Relaxed structures: Al0.4375Ga0.5625Sb/Al0.6875Ga0.3125As0.25Sb0.75 on GaSb(001)

Each layer is strained to the substrate's lattice, and an alloy is one quasirandom cell.

A superlattice of the two layers (Al28As7Ga20Sb41), relaxed in r2SCAN:
96
Lattice="8.6394 0 0 0 8.6394 0 0 0 36.3122" pbc="T T T"
Al 0.029 4.435 0.716
Al 0.026 8.52 0.708
Ga 4.288 4.324 0.82
Ga 4.292 8.632 0.815
Sb 2.139 4.347 2.338
Sb 6.493 4.342 2.283
Sb 2.137 8.609 2.332
Sb 6.496 8.613 2.285
Al 2.137 2.159 3.85
Ga 6.502 2.16 3.809
Ga 2.164 6.477 3.889
Ga 6.471 6.475 3.854
Sb 4.338 2.158 5.36
Sb 8.621 2.164 5.401
Sb 4.326 6.479 5.404
Sb 8.629 6.474 5.396
Ga 4.327 0.006 6.922
Ga 4.327 4.312 6.92
Ga 8.631 4.323 6.934
Al 8.629 8.636 6.944
Sb 2.173 0.004 8.473
Sb 2.165 4.315 8.463
Sb 6.472 4.322 8.473
Sb 6.463 8.632 8.485
Al 2.166 2.162 10.033
Al 6.469 2.16 10.027
Al 2.165 6.477 10.024
Ga 6.461 6.473 10.017
Sb 4.325 2.163 11.595
Sb 8.63 2.159 11.572
Sb 4.332 6.477 11.583
Sb 8.617 6.48 11.559
Ga 4.336 4.324 13.13
Al 8.617 4.323 13.12
Ga 4.334 8.636 13.128
Al 8.618 8.637 13.123
Sb 2.165 4.325 14.628
Sb 2.166 8.635 14.635
Sb 6.466 0.006 14.707
Sb 6.467 4.318 14.707
Al 2.178 2.165 16.174
Ga 2.164 6.476 16.152
Ga 6.469 6.481 16.247
Ga 6.458 2.163 16.267
Sb 0.036 2.168 17.74
Sb 0.042 6.477 17.723
Sb 4.271 6.478 17.74
Sb 4.28 2.167 17.804
Al 0.107 4.329 19.291
Al 4.206 4.355 19.337
Al 0.122 8.636 19.27
Al 4.197 8.611 19.319
As 2.136 4.344 20.739
As 2.137 8.624 20.735
Sb 6.503 8.611 20.706
Sb 6.497 4.352 20.76
Al 2.148 2.165 22.036
Ga 2.086 6.483 22.148
Al 6.488 2.137 22.22
Al 6.611 6.509 22.317
Sb 4.268 2.14 23.661
Sb 0.052 2.15 23.67
As 0.069 6.504 23.673
Sb 4.291 6.501 23.665
Ga 4.305 4.324 25.146
Ga 0.034 4.421 25.075
Al 0.118 8.541 25.15
Ga 4.209 8.635 25.227
Sb 2.151 4.333 26.643
Sb 6.501 4.344 26.636
As 2.14 8.623 26.625
Sb 6.489 8.617 26.639
Al 2.145 2.043 28.043
Al 2.16 6.593 28.058
Al 6.492 2.155 28.187
Ga 6.473 6.485 28.204
Sb 0.058 2.137 29.676
Sb 4.26 2.14 29.678
Sb 0.049 6.5 29.665
Sb 4.264 6.498 29.669
Al 0.136 4.323 31.195
Al 4.178 4.337 31.216
Al 0.11 8.633 31.241
Al 4.204 8.62 31.259
Sb 6.491 4.338 32.612
As 2.143 4.334 32.669
As 2.145 8.622 32.68
Sb 6.49 8.62 32.67
Al 2.154 2.16 33.98
Al 6.483 2.174 34.141
Ga 2.096 6.476 34.081
Al 6.597 6.465 34.211
Sb 0.045 2.163 35.6
Sb 4.277 2.163 35.604
As 0.048 6.473 35.573
Sb 4.304 6.473 35.6
